Relaxed structures from a DFT study of an adlayer of atomic C on Al/Ru-terminated RuAl(110)

They can include metastable forms and reference structures, such as a clean host or a free molecule. Learned potentials proposed many of the starting structures, and made any amorphous part.

A slab (Al32CRu32), relaxed in rev-vdW-DF2 with the first 32 atoms held:
65
Lattice="10.3674 0 0 -3.4558 9.7744 0 0 0 22.5" pbc="T T F"
Ru 0.864 1.222 6
Al 3.456 1.222 6
Ru 6.048 1.222 6
Al 8.639 1.222 6
Al 0 3.665 6
Ru 2.592 3.665 6
Al 5.184 3.665 6
Ru 7.776 3.665 6
Ru -0.864 6.109 6
Al 1.728 6.109 6
Ru 4.32 6.109 6
Al 6.912 6.109 6
Al -1.728 8.553 6
Ru 0.864 8.553 6
Al 3.456 8.553 6
Ru 6.048 8.553 6
Al 0 0 8.116
Ru 2.592 0 8.116
Al 5.184 0 8.116
Ru 7.776 0 8.116
Ru -0.864 2.444 8.116
Al 1.728 2.444 8.116
Ru 4.32 2.444 8.116
Al 6.912 2.444 8.116
Al -1.728 4.887 8.116
Ru 0.864 4.887 8.116
Al 3.456 4.887 8.116
Ru 6.048 4.887 8.116
Ru -2.592 7.331 8.116
Al 0 7.331 8.116
Ru 2.592 7.331 8.116
Al 5.184 7.331 8.116
Ru 0.87 1.212 10.231
Al 3.474 1.248 10.174
Ru 6.053 1.221 10.206
Al 8.639 1.223 10.214
Al -0.001 3.666 10.212
Ru 2.588 3.671 10.206
Al 5.183 3.666 10.225
Ru 7.778 3.66 10.206
Ru -0.871 6.12 10.231
Al 1.728 6.109 10.214
Ru 4.314 6.111 10.206
Al 6.893 6.084 10.174
Al -1.729 8.553 10.205
Ru 0.851 8.555 10.231
Al 3.455 8.553 10.212
Ru 6.059 8.551 10.231
Ru 7.761 0.006 12.306
Ru 4.304 2.425 12.305
Al 1.717 2.458 12.348
Al 6.897 2.454 12.34
Ru 9.492 2.455 12.306
Al -1.72 4.874 12.348
Ru 0.873 4.877 12.306
Al 3.468 4.879 12.34
Ru 6.06 4.908 12.305
Ru 2.604 7.326 12.306
Al 5.167 7.336 12.348
Al 1.743 9.771 12.348
Ru 2.595 0.005 12.366
Al 10.321 0.033 12.359
Al 0.045 7.299 12.359
Ru 7.771 7.327 12.365
C -1.73 8.554 13.447

A slab (Al32CRu32), relaxed in rev-vdW-DF2 with the first 32 atoms held:
65
Lattice="10.3674 0 0 -3.4558 9.7744 0 0 0 22.5" pbc="T T F"
Ru 0.864 1.222 6
Al 3.456 1.222 6
Ru 6.048 1.222 6
Al 8.639 1.222 6
Al 0 3.665 6
Ru 2.592 3.665 6
Al 5.184 3.665 6
Ru 7.776 3.665 6
Ru -0.864 6.109 6
Al 1.728 6.109 6
Ru 4.32 6.109 6
Al 6.912 6.109 6
Al -1.728 8.553 6
Ru 0.864 8.553 6
Al 3.456 8.553 6
Ru 6.048 8.553 6
Al 0 0 8.116
Ru 2.592 0 8.116
Al 5.184 0 8.116
Ru 7.776 0 8.116
Ru -0.864 2.444 8.116
Al 1.728 2.444 8.116
Ru 4.32 2.444 8.116
Al 6.912 2.444 8.116
Al -1.728 4.887 8.116
Ru 0.864 4.887 8.116
Al 3.456 4.887 8.116
Ru 6.048 4.887 8.116
Ru -2.592 7.331 8.116
Al 0 7.331 8.116
Ru 2.592 7.331 8.116
Al 5.184 7.331 8.116
Ru 0.865 1.222 10.243
Ru 6.048 1.222 10.2
Al 8.627 1.192 10.22
Al 3.47 1.253 10.22
Ru 7.802 3.647 10.214
Al 0.023 3.687 10.22
Ru 2.608 3.69 10.2
Al 5.206 3.671 10.206
Ru -0.863 6.109 10.2
Al 1.727 6.134 10.207
Ru 4.321 6.109 10.191
Al 6.914 6.086 10.207
Al -1.753 8.529 10.22
Al 3.432 8.546 10.207
Ru 6.03 8.528 10.2
Ru 0.836 8.572 10.213
Al 5.111 0.025 12.332
Ru 2.443 0.106 12.317
C 0.865 1.221 12.31
Ru -0.714 2.337 12.318
Al 6.985 2.419 12.332
Ru 4.421 2.489 12.313
Al -1.681 4.826 12.332
Ru 6.089 4.857 12.32
Ru 0.871 4.998 12.311
Al 3.511 4.97 12.34
Al 5.124 7.25 12.341
Ru 7.767 7.22 12.313
Al -0.048 7.392 12.332
Ru 2.549 7.361 12.323
Ru 4.219 9.73 12.311
Al 1.997 2.824 12.537
Al 6.643 9.393 12.539

A slab (Al32C4Ru32), relaxed in rev-vdW-DF2 with the first 32 atoms held:
68
Lattice="10.3674 0 0 -3.4558 9.7744 0 0 0 22.5" pbc="T T F"
Ru 0.864 1.222 6
Al 3.456 1.222 6
Ru 6.048 1.222 6
Al 8.639 1.222 6
Al 0 3.665 6
Ru 2.592 3.665 6
Al 5.184 3.665 6
Ru 7.776 3.665 6
Ru -0.864 6.109 6
Al 1.728 6.109 6
Ru 4.32 6.109 6
Al 6.912 6.109 6
Al -1.728 8.553 6
Ru 0.864 8.553 6
Al 3.456 8.553 6
Ru 6.048 8.553 6
Al 0 0 8.116
Ru 2.592 0 8.116
Al 5.184 0 8.116
Ru 7.776 0 8.116
Ru -0.864 2.444 8.116
Al 1.728 2.444 8.116
Ru 4.32 2.444 8.116
Al 6.912 2.444 8.116
Al -1.728 4.887 8.116
Ru 0.864 4.887 8.116
Al 3.456 4.887 8.116
Ru 6.048 4.887 8.116
Ru -2.592 7.331 8.116
Al 0 7.331 8.116
Ru 2.592 7.331 8.116
Al 5.184 7.331 8.116
Al 8.638 1.223 10.13
Al 5.182 3.667 10.13
Al 1.726 6.11 10.13
Al -1.73 8.554 10.13
Al 3.454 1.223 10.206
Al -0.002 3.667 10.206
Al 6.91 6.11 10.206
Al 3.454 8.554 10.206
Ru 0.872 1.237 10.259
Ru 6.036 1.209 10.259
Ru 2.58 3.653 10.259
Ru 7.783 3.68 10.258
Ru -0.875 6.097 10.259
Ru 4.328 6.124 10.259
Ru 6.036 8.54 10.259
Ru 0.872 8.568 10.259
Al 5.181 0.002 12.368
Ru 7.781 0.014 12.387
Al 10.364 0.002 12.371
Al 1.725 2.446 12.368
Al 6.909 2.446 12.371
Ru 9.492 2.434 12.386
Ru 4.325 2.458 12.387
Ru 0.869 4.901 12.387
Al 3.453 4.89 12.372
Ru 6.037 4.878 12.386
Al 8.637 4.889 12.368
Ru -2.587 7.345 12.387
Al -0.003 7.333 12.371
Ru 2.581 7.322 12.386
Al 5.181 7.333 12.368
Ru -0.875 9.765 12.386
C 3.455 1.223 13.458
C 0 3.666 13.458
C 6.907 6.112 13.458
C 3.452 8.555 13.458

A slab (Al32C4Ru32), relaxed in rev-vdW-DF2 with the first 32 atoms held:
68
Lattice="10.3674 0 0 -3.4558 9.7744 0 0 0 22.5" pbc="T T F"
Ru 0.864 1.222 6
Al 3.456 1.222 6
Ru 6.048 1.222 6
Al 8.639 1.222 6
Al 0 3.665 6
Ru 2.592 3.665 6
Al 5.184 3.665 6
Ru 7.776 3.665 6
Ru -0.864 6.109 6
Al 1.728 6.109 6
Ru 4.32 6.109 6
Al 6.912 6.109 6
Al -1.728 8.553 6
Ru 0.864 8.553 6
Al 3.456 8.553 6
Ru 6.048 8.553 6
Al 0 0 8.116
Ru 2.592 0 8.116
Al 5.184 0 8.116
Ru 7.776 0 8.116
Ru -0.864 2.444 8.116
Al 1.728 2.444 8.116
Ru 4.32 2.444 8.116
Al 6.912 2.444 8.116
Al -1.728 4.887 8.116
Ru 0.864 4.887 8.116
Al 3.456 4.887 8.116
Ru 6.048 4.887 8.116
Ru -2.592 7.331 8.116
Al 0 7.331 8.116
Ru 2.592 7.331 8.116
Al 5.184 7.331 8.116
Al 0 3.666 10.122
Al 5.183 3.665 10.122
Al -1.728 8.553 10.122
Al 3.456 8.553 10.123
Al 3.456 1.222 10.207
Al 8.639 1.222 10.207
Al 1.728 6.109 10.207
Al 6.912 6.109 10.207
Ru 0.864 1.222 10.263
Ru 6.048 1.222 10.264
Ru 2.592 3.665 10.263
Ru 7.775 3.665 10.263
Ru -0.864 6.109 10.263
Ru 4.32 6.109 10.264
Ru 0.864 8.553 10.264
Ru 6.048 8.553 10.264
Al 0.002 -0.001 12.386
Al 1.727 2.445 12.386
Al 6.91 2.445 12.386
Ru -0.847 2.467 12.383
Ru 4.337 2.467 12.384
Al -1.726 4.886 12.386
Ru 0.847 4.863 12.383
Al 3.457 4.886 12.386
Ru 6.031 4.864 12.384
Al -0.002 7.332 12.386
Al 5.182 7.332 12.386
Ru -2.575 7.354 12.384
Ru 2.608 7.354 12.384
Ru -0.88 9.751 12.384
Al 1.73 9.773 12.386
Ru 4.303 9.751 12.385
C 3.456 1.222 13.438
C 8.639 1.223 13.438
C 1.727 6.109 13.438
C 6.909 6.111 13.438

A slab (Al32C5Ru32), relaxed in rev-vdW-DF2 with the first 32 atoms held:
69
Lattice="10.3674 0 0 -3.4558 9.7744 0 0 0 22.5" pbc="T T F"
Ru 0.864 1.222 6
Al 3.456 1.222 6
Ru 6.048 1.222 6
Al 8.639 1.222 6
Al 0 3.665 6
Ru 2.592 3.665 6
Al 5.184 3.665 6
Ru 7.776 3.665 6
Ru -0.864 6.109 6
Al 1.728 6.109 6
Ru 4.32 6.109 6
Al 6.912 6.109 6
Al -1.728 8.553 6
Ru 0.864 8.553 6
Al 3.456 8.553 6
Ru 6.048 8.553 6
Al 0 0 8.116
Ru 2.592 0 8.116
Al 5.184 0 8.116
Ru 7.776 0 8.116
Ru -0.864 2.444 8.116
Al 1.728 2.444 8.116
Ru 4.32 2.444 8.116
Al 6.912 2.444 8.116
Al -1.728 4.887 8.116
Ru 0.864 4.887 8.116
Al 3.456 4.887 8.116
Ru 6.048 4.887 8.116
Ru -2.592 7.331 8.116
Al 0 7.331 8.116
Ru 2.592 7.331 8.116
Al 5.184 7.331 8.116
Al 0 3.661 10.124
Al 5.176 3.671 10.085
Al -1.725 8.55 10.149
Al 3.459 8.555 10.124
Al 3.474 1.24 10.171
Al 8.641 1.221 10.202
Al 1.725 6.111 10.201
Al 6.9 6.086 10.171
Ru 0.891 1.206 10.283
Ru 6.046 1.235 10.269
Ru 2.598 3.665 10.266
Ru 7.763 3.662 10.268
Ru -0.884 6.12 10.284
Ru 4.321 6.104 10.265
Ru 6.071 8.533 10.283
Ru 0.847 8.569 10.285
Al 10.33 0.026 12.327
Al 5.228 0.006 12.36
Al 6.938 2.427 12.406
Ru -0.849 2.455 12.393
Al 1.706 2.483 12.385
Ru 4.357 2.494 12.373
Ru 6.015 4.839 12.372
Al 8.65 4.844 12.358
Ru 0.852 4.869 12.391
Al 3.444 4.897 12.365
Al 0.066 7.283 12.363
Ru 2.603 7.348 12.391
Al 5.138 7.34 12.385
Ru 4.314 9.759 12.393
Ru -2.587 7.331 12.508
Ru -0.863 9.767 12.508
C 8.685 1.19 13.467
C 3.406 1.439 13.477
C 1.78 6.072 13.461
C 6.686 6.088 13.481
C -1.412 8.328 13.553

A slab (Al32C5Ru32), relaxed in rev-vdW-DF2 with the first 32 atoms held:
69
Lattice="10.3674 0 0 -3.4558 9.7744 0 0 0 22.5" pbc="T T F"
Ru 0.864 1.222 6
Al 3.456 1.222 6
Ru 6.048 1.222 6
Al 8.639 1.222 6
Al 0 3.665 6
Ru 2.592 3.665 6
Al 5.184 3.665 6
Ru 7.776 3.665 6
Ru -0.864 6.109 6
Al 1.728 6.109 6
Ru 4.32 6.109 6
Al 6.912 6.109 6
Al -1.728 8.553 6
Ru 0.864 8.553 6
Al 3.456 8.553 6
Ru 6.048 8.553 6
Al 0 0 8.116
Ru 2.592 0 8.116
Al 5.184 0 8.116
Ru 7.776 0 8.116
Ru -0.864 2.444 8.116
Al 1.728 2.444 8.116
Ru 4.32 2.444 8.116
Al 6.912 2.444 8.116
Al -1.728 4.887 8.116
Ru 0.864 4.887 8.116
Al 3.456 4.887 8.116
Ru 6.048 4.887 8.116
Ru -2.592 7.331 8.116
Al 0 7.331 8.116
Ru 2.592 7.331 8.116
Al 5.184 7.331 8.116
Al 3.456 1.222 10.08
Al -0.007 3.671 10.131
Al 6.912 6.109 10.147
Al 3.463 8.547 10.131
Al 8.639 1.222 10.204
Al 5.167 3.641 10.166
Al 1.728 6.109 10.205
Al -1.711 8.577 10.166
Ru 0.863 1.216 10.261
Ru 6.048 1.227 10.261
Ru 2.597 3.668 10.261
Ru 7.744 3.67 10.289
Ru -0.879 6.137 10.289
Ru 4.335 6.08 10.29
Ru 0.859 8.55 10.261
Ru 6.079 8.548 10.289
Al 0.009 0.048 12.367
Ru 2.647 0.077 12.355
Ru 4.265 2.366 12.355
Al 6.902 2.395 12.366
Al 1.679 2.479 12.377
Ru 9.492 2.459 12.398
Al -1.704 4.87 12.376
Ru 0.846 4.893 12.399
Al 3.413 4.862 12.366
Ru 2.61 7.325 12.399
Al 5.16 7.348 12.377
Al 0.043 7.356 12.366
Al 1.777 9.74 12.377
Ru 4.332 9.759 12.398
Ru 6.01 4.833 12.499
Ru -2.554 7.385 12.499
C 8.637 1.223 13.483
C 5.081 3.506 13.492
C 1.726 6.11 13.484
C 6.915 6.107 13.493
C -1.624 8.711 13.492

A slab (Al32C5Ru32), relaxed in rev-vdW-DF2 with the first 32 atoms held:
69
Lattice="10.3674 0 0 -3.4558 9.7744 0 0 0 22.5" pbc="T T F"
Ru 0.864 1.222 6
Al 3.456 1.222 6
Ru 6.048 1.222 6
Al 8.639 1.222 6
Al 0 3.665 6
Ru 2.592 3.665 6
Al 5.184 3.665 6
Ru 7.776 3.665 6
Ru -0.864 6.109 6
Al 1.728 6.109 6
Ru 4.32 6.109 6
Al 6.912 6.109 6
Al -1.728 8.553 6
Ru 0.864 8.553 6
Al 3.456 8.553 6
Ru 6.048 8.553 6
Al 0 0 8.116
Ru 2.592 0 8.116
Al 5.184 0 8.116
Ru 7.776 0 8.116
Ru -0.864 2.444 8.116
Al 1.728 2.444 8.116
Ru 4.32 2.444 8.116
Al 6.912 2.444 8.116
Al -1.728 4.887 8.116
Ru 0.864 4.887 8.116
Al 3.456 4.887 8.116
Ru 6.048 4.887 8.116
Ru -2.592 7.331 8.116
Al 0 7.331 8.116
Ru 2.592 7.331 8.116
Al 5.184 7.331 8.116
Al 8.639 1.222 10.126
Al 5.193 3.659 10.098
Al 1.73 6.107 10.132
Al 3.466 1.241 10.169
Al 0.001 3.672 10.2
Al 6.897 6.093 10.169
Al 3.45 8.549 10.2
Al -1.728 8.553 10.157
Ru 0.889 1.22 10.284
Ru 6.036 1.215 10.261
Ru 2.6 3.654 10.266
Ru 7.778 3.678 10.261
Ru -0.894 6.115 10.282
Ru 4.333 6.106 10.266
Ru 6.058 8.53 10.284
Ru 0.848 8.579 10.282
Al 1.722 2.479 12.342
Al 0.052 7.294 12.333
Al 5.149 7.325 12.341
Ru 7.767 0.01 12.384
Al 10.286 0.057 12.367
Al 6.926 2.433 12.355
Ru 9.491 2.448 12.385
Ru 4.34 2.48 12.374
Al -1.708 4.854 12.369
Ru 0.864 4.89 12.396
Al 3.425 4.909 12.405
Ru 6.02 4.856 12.375
Ru 2.589 7.33 12.395
Al 1.765 9.767 12.369
Ru 2.583 0.013 12.514
Ru 7.76 7.335 12.514
C 3.724 1.205 13.493
C 0.045 3.625 13.479
C 7.018 5.862 13.493
C 3.508 8.523 13.479
C -2.041 8.774 13.552

A slab (Al32C6Ru32), relaxed in rev-vdW-DF2 with the first 32 atoms held:
70
Lattice="10.3674 0 0 -3.4558 9.7744 0 0 0 22.5" pbc="T T F"
Ru 0.864 1.222 6
Al 3.456 1.222 6
Ru 6.048 1.222 6
Al 8.639 1.222 6
Al 0 3.665 6
Ru 2.592 3.665 6
Al 5.184 3.665 6
Ru 7.776 3.665 6
Ru -0.864 6.109 6
Al 1.728 6.109 6
Ru 4.32 6.109 6
Al 6.912 6.109 6
Al -1.728 8.553 6
Ru 0.864 8.553 6
Al 3.456 8.553 6
Ru 6.048 8.553 6
Al 0 0 8.116
Ru 2.592 0 8.116
Al 5.184 0 8.116
Ru 7.776 0 8.116
Ru -0.864 2.444 8.116
Al 1.728 2.444 8.116
Ru 4.32 2.444 8.116
Al 6.912 2.444 8.116
Al -1.728 4.887 8.116
Ru 0.864 4.887 8.116
Al 3.456 4.887 8.116
Ru 6.048 4.887 8.116
Ru -2.592 7.331 8.116
Al 0 7.331 8.116
Ru 2.592 7.331 8.116
Al 5.184 7.331 8.116
Al 0.001 3.666 10.148
Al 5.185 3.666 10.148
Al -1.729 8.552 10.102
Al 3.455 8.553 10.102
Al 3.405 1.197 10.189
Al 8.588 1.197 10.189
Al 1.779 6.134 10.189
Al 6.963 6.134 10.189
Ru 0.863 8.553 10.237
Ru 6.046 8.553 10.237
Ru 0.808 1.231 10.277
Ru 5.991 1.231 10.277
Ru 2.593 3.666 10.334
Ru 7.777 3.666 10.334
Ru -0.808 6.1 10.275
Ru 4.375 6.1 10.275
Al 1.539 2.431 12.347
Al 6.723 2.431 12.347
Al -1.537 4.901 12.347
Al 3.647 4.901 12.347
Al 0.048 7.375 12.338
Al 5.232 7.375 12.338
Al 1.674 9.731 12.341
Al 6.857 9.731 12.341
Ru -2.528 7.407 12.386
Ru 2.656 7.407 12.386
Ru -0.934 9.7 12.386
Ru 4.25 9.7 12.386
Ru 4.098 2.307 12.512
Ru 9.281 2.307 12.512
Ru 1.089 5.026 12.513
Ru 6.272 5.026 12.513
C 0.001 3.666 13.197
C 5.184 3.667 13.197
C 2.958 1.24 13.564
C 8.141 1.241 13.565
C 2.232 6.089 13.566
C 7.416 6.089 13.566

A slab (Al32C6Ru32), relaxed in rev-vdW-DF2 with the first 32 atoms held:
70
Lattice="10.3674 0 0 -3.4558 9.7744 0 0 0 22.5" pbc="T T F"
Ru 0.864 1.222 6
Al 3.456 1.222 6
Ru 6.048 1.222 6
Al 8.639 1.222 6
Al 0 3.665 6
Ru 2.592 3.665 6
Al 5.184 3.665 6
Ru 7.776 3.665 6
Ru -0.864 6.109 6
Al 1.728 6.109 6
Ru 4.32 6.109 6
Al 6.912 6.109 6
Al -1.728 8.553 6
Ru 0.864 8.553 6
Al 3.456 8.553 6
Ru 6.048 8.553 6
Al 0 0 8.116
Ru 2.592 0 8.116
Al 5.184 0 8.116
Ru 7.776 0 8.116
Ru -0.864 2.444 8.116
Al 1.728 2.444 8.116
Ru 4.32 2.444 8.116
Al 6.912 2.444 8.116
Al -1.728 4.887 8.116
Ru 0.864 4.887 8.116
Al 3.456 4.887 8.116
Ru 6.048 4.887 8.116
Ru -2.592 7.331 8.116
Al 0 7.331 8.116
Ru 2.592 7.331 8.116
Al 5.184 7.331 8.116
Al 8.641 1.22 10.104
Al 5.152 3.66 10.083
Al 6.911 6.09 10.149
Al 3.47 1.24 10.177
Ru 6.045 1.23 10.242
Al -0.037 3.635 10.186
Al 1.735 6.112 10.152
Al -1.7 8.544 10.159
Al 3.496 8.582 10.189
Ru 0.887 1.212 10.26
Ru 2.552 3.679 10.288
Ru 7.743 3.665 10.264
Ru -0.862 6.091 10.332
Ru 4.322 6.128 10.308
Ru 6.09 8.532 10.284
Ru 0.894 8.557 10.306
Al 0.006 0.021 12.322
Al 5.239 0.072 12.291
Al 1.67 2.425 12.324
Ru 5.918 4.822 12.335
Al 3.361 4.903 12.349
Al 0.171 7.283 12.344
Ru 7.811 0.094 12.386
Al 6.869 2.439 12.394
Ru 9.456 2.361 12.38
Ru 4.29 2.468 12.409
Al 8.48 4.846 12.36
Al 5.314 7.35 12.384
Ru 2.649 0.014 12.529
Ru 0.671 4.735 12.519
Ru -2.466 7.382 12.525
Ru 2.792 7.489 12.523
C 1.754 6.093 13.201
C 6.822 6.006 13.373
C 3.241 1.53 13.541
C -0.474 3.669 13.57
C -1.255 8.285 13.578
C 3.915 8.571 13.582

A slab (Al32C6Ru32), relaxed in rev-vdW-DF2 with the first 32 atoms held:
70
Lattice="10.3674 0 0 -3.4558 9.7744 0 0 0 22.5" pbc="T T F"
Ru 0.864 1.222 6
Al 3.456 1.222 6
Ru 6.048 1.222 6
Al 8.639 1.222 6
Al 0 3.665 6
Ru 2.592 3.665 6
Al 5.184 3.665 6
Ru 7.776 3.665 6
Ru -0.864 6.109 6
Al 1.728 6.109 6
Ru 4.32 6.109 6
Al 6.912 6.109 6
Al -1.728 8.553 6
Ru 0.864 8.553 6
Al 3.456 8.553 6
Ru 6.048 8.553 6
Al 0 0 8.116
Ru 2.592 0 8.116
Al 5.184 0 8.116
Ru 7.776 0 8.116
Ru -0.864 2.444 8.116
Al 1.728 2.444 8.116
Ru 4.32 2.444 8.116
Al 6.912 2.444 8.116
Al -1.728 4.887 8.116
Ru 0.864 4.887 8.116
Al 3.456 4.887 8.116
Ru 6.048 4.887 8.116
Ru -2.592 7.331 8.116
Al 0 7.331 8.116
Ru 2.592 7.331 8.116
Al 5.184 7.331 8.116
Al 1.744 6.115 10.15
Al 6.913 6.109 10.104
Al 3.45 8.584 10.083
Al 3.455 1.214 10.152
Al 8.626 1.202 10.177
Al 0.017 3.641 10.159
Al 5.2 3.71 10.186
Al -1.743 8.505 10.189
Ru 6.038 8.552 10.242
Ru 0.87 1.192 10.306
Ru 6.022 1.255 10.288
Ru 7.792 3.647 10.26
Ru 2.609 3.67 10.331
Ru -0.832 6.076 10.284
Ru 4.309 6.14 10.265
Ru 0.847 8.544 10.308
Al 5.137 0.086 12.348
Al 1.83 2.298 12.344
Al 6.909 2.504 12.324
Al 8.621 4.875 12.322
Ru 2.611 7.477 12.335
Al 6.862 9.699 12.292
Ru 7.743 0.021 12.41
Ru 6.109 4.96 12.38
Al 3.439 5.051 12.359
Al 0.025 7.201 12.385
Ru 7.699 7.266 12.385
Al 5.174 7.372 12.395
Ru 9.509 2.385 12.529
Ru 4.398 2.676 12.519
Ru 0.857 4.751 12.525
Ru -0.946 9.533 12.523
C 3.48 1.203 13.202
C 1.794 6.228 13.37
C 8.276 1.323 13.542
C 0.41 3.308 13.578
C 5.02 4.112 13.569
C -1.593 8.114 13.582

A slab (Al32C8Ru32), relaxed in rev-vdW-DF2 with the first 32 atoms held:
72
Lattice="10.3674 0 0 -3.4558 9.7744 0 0 0 22.5" pbc="T T F"
Ru 0.864 1.222 6
Al 3.456 1.222 6
Ru 6.048 1.222 6
Al 8.639 1.222 6
Al 0 3.665 6
Ru 2.592 3.665 6
Al 5.184 3.665 6
Ru 7.776 3.665 6
Ru -0.864 6.109 6
Al 1.728 6.109 6
Ru 4.32 6.109 6
Al 6.912 6.109 6
Al -1.728 8.553 6
Ru 0.864 8.553 6
Al 3.456 8.553 6
Ru 6.048 8.553 6
Al 0 0 8.116
Ru 2.592 0 8.116
Al 5.184 0 8.116
Ru 7.776 0 8.116
Ru -0.864 2.444 8.116
Al 1.728 2.444 8.116
Ru 4.32 2.444 8.116
Al 6.912 2.444 8.116
Al -1.728 4.887 8.116
Ru 0.864 4.887 8.116
Al 3.456 4.887 8.116
Ru 6.048 4.887 8.116
Ru -2.592 7.331 8.116
Al 0 7.331 8.116
Ru 2.592 7.331 8.116
Al 5.184 7.331 8.116
Al -0.004 3.668 10.141
Al 5.188 3.663 10.141
Al 3.417 1.224 10.153
Al 8.601 1.225 10.16
Al 1.767 6.106 10.153
Al 6.95 6.106 10.16
Al -1.729 8.554 10.155
Al 3.458 8.551 10.155
Ru 0.822 1.221 10.29
Ru 6.014 1.219 10.276
Ru 2.592 3.665 10.323
Ru 7.776 3.665 10.302
Ru -0.83 6.112 10.276
Ru 4.362 6.109 10.29
Ru 0.864 8.552 10.251
Ru 6.048 8.553 10.257
Al 5.065 0.014 12.247
Al 0.12 7.317 12.247
Al 1.492 2.516 12.308
Al 6.754 2.469 12.288
Al 3.692 4.814 12.308
Al -1.569 4.861 12.288
Al 5.199 7.401 12.274
Al 6.897 9.704 12.274
Ru 9.267 2.245 12.522
Ru 4.069 2.251 12.511
Ru 1.115 5.079 12.511
Ru 6.285 5.085 12.522
Ru -2.475 7.369 12.538
Ru 2.677 7.386 12.535
Ru -0.948 9.718 12.535
Ru 4.204 9.735 12.538
C 5.206 3.642 13.073
C -0.021 3.688 13.073
C 8.98 0.8 13.612
C 2.774 1.511 13.581
C 2.41 5.819 13.581
C 6.572 6.53 13.612
C -1.179 8.201 13.588
C 2.908 8.903 13.588

A slab (Al32C8Ru32), relaxed in rev-vdW-DF2 with the first 32 atoms held:
72
Lattice="10.3674 0 0 -3.4558 9.7744 0 0 0 22.5" pbc="T T F"
Ru 0.864 1.222 6
Al 3.456 1.222 6
Ru 6.048 1.222 6
Al 8.639 1.222 6
Al 0 3.665 6
Ru 2.592 3.665 6
Al 5.184 3.665 6
Ru 7.776 3.665 6
Ru -0.864 6.109 6
Al 1.728 6.109 6
Ru 4.32 6.109 6
Al 6.912 6.109 6
Al -1.728 8.553 6
Ru 0.864 8.553 6
Al 3.456 8.553 6
Ru 6.048 8.553 6
Al 0 0 8.116
Ru 2.592 0 8.116
Al 5.184 0 8.116
Ru 7.776 0 8.116
Ru -0.864 2.444 8.116
Al 1.728 2.444 8.116
Ru 4.32 2.444 8.116
Al 6.912 2.444 8.116
Al -1.728 4.887 8.116
Ru 0.864 4.887 8.116
Al 3.456 4.887 8.116
Ru 6.048 4.887 8.116
Ru -2.592 7.331 8.116
Al 0 7.331 8.116
Ru 2.592 7.331 8.116
Al 5.184 7.331 8.116
Al 5.188 3.663 10.141
Al 3.452 8.556 10.141
Al 3.472 1.187 10.161
Al 8.623 1.257 10.161
Al 0.002 3.665 10.155
Al 1.743 6.073 10.153
Al 6.896 6.146 10.153
Al -1.73 8.554 10.155
Ru 0.864 1.222 10.258
Ru 6.047 1.222 10.302
Ru 2.605 3.626 10.29
Ru 7.767 3.699 10.275
Ru -0.864 6.109 10.25
Ru 4.32 6.109 10.323
Ru 0.872 8.52 10.275
Ru 6.034 8.593 10.29
Al 8.586 4.995 12.246
Al 0.053 7.223 12.246
Al 0.062 0.037 12.275
Al 1.667 2.407 12.275
Al 6.835 2.585 12.287
Al 3.604 4.689 12.307
Al 5.036 7.53 12.307
Al 1.805 9.634 12.287
Ru 7.884 0.291 12.523
Ru 4.212 2.155 12.523
Ru -0.866 2.566 12.537
Ru 0.84 4.789 12.534
Ru 6.146 5.19 12.51
Ru 2.494 7.03 12.511
Ru -2.567 7.43 12.534
Ru -0.861 9.653 12.538
C 5.215 3.654 13.071
C 3.426 8.566 13.07
C 9.153 1.042 13.613
C 2.945 1.402 13.613
C -0.514 4.066 13.586
C 2.23 5.561 13.581
C 6.41 6.658 13.58
C -1.214 8.153 13.586

A slab (Al32C8Ru32), relaxed in rev-vdW-DF2 with the first 32 atoms held:
72
Lattice="10.3674 0 0 -3.4558 9.7744 0 0 0 22.5" pbc="T T F"
Ru 0.864 1.222 6
Al 3.456 1.222 6
Ru 6.048 1.222 6
Al 8.639 1.222 6
Al 0 3.665 6
Ru 2.592 3.665 6
Al 5.184 3.665 6
Ru 7.776 3.665 6
Ru -0.864 6.109 6
Al 1.728 6.109 6
Ru 4.32 6.109 6
Al 6.912 6.109 6
Al -1.728 8.553 6
Ru 0.864 8.553 6
Al 3.456 8.553 6
Ru 6.048 8.553 6
Al 0 0 8.116
Ru 2.592 0 8.116
Al 5.184 0 8.116
Ru 7.776 0 8.116
Ru -0.864 2.444 8.116
Al 1.728 2.444 8.116
Ru 4.32 2.444 8.116
Al 6.912 2.444 8.116
Al -1.728 4.887 8.116
Ru 0.864 4.887 8.116
Al 3.456 4.887 8.116
Ru 6.048 4.887 8.116
Ru -2.592 7.331 8.116
Al 0 7.331 8.116
Ru 2.592 7.331 8.116
Al 5.184 7.331 8.116
Al 0.004 3.662 10.139
Al 5.188 3.662 10.139
Al 3.416 1.227 10.157
Al 8.6 1.226 10.157
Al 1.767 6.108 10.157
Al 6.951 6.108 10.157
Al -1.723 8.549 10.155
Al 3.46 8.548 10.155
Ru 0.867 8.55 10.249
Ru 6.051 8.551 10.249
Ru 0.829 1.216 10.282
Ru 6.012 1.216 10.282
Ru 2.598 3.666 10.32
Ru 7.782 3.666 10.319
Ru -0.822 6.106 10.281
Ru 4.362 6.106 10.281
Al 0.059 7.357 12.237
Al 5.243 7.357 12.238
Al 1.576 2.468 12.276
Al 6.759 2.467 12.277
Al -1.477 4.829 12.326
Al 3.707 4.828 12.327
Al 1.646 9.741 12.264
Al 6.828 9.742 12.265
Ru 4.104 2.248 12.526
Ru 9.288 2.249 12.526
Ru 1.139 5.08 12.519
Ru 6.323 5.08 12.519
Ru -2.501 7.375 12.544
Ru 2.683 7.375 12.544
Ru -0.97 9.728 12.547
Ru 4.215 9.728 12.547
C 0.059 3.645 13.07
C 5.242 3.644 13.07
C 3.75 0.839 13.641
C 8.931 0.841 13.642
C 2.424 5.816 13.604
C 7.607 5.817 13.604
C -2.238 8.872 13.611
C 2.947 8.869 13.611
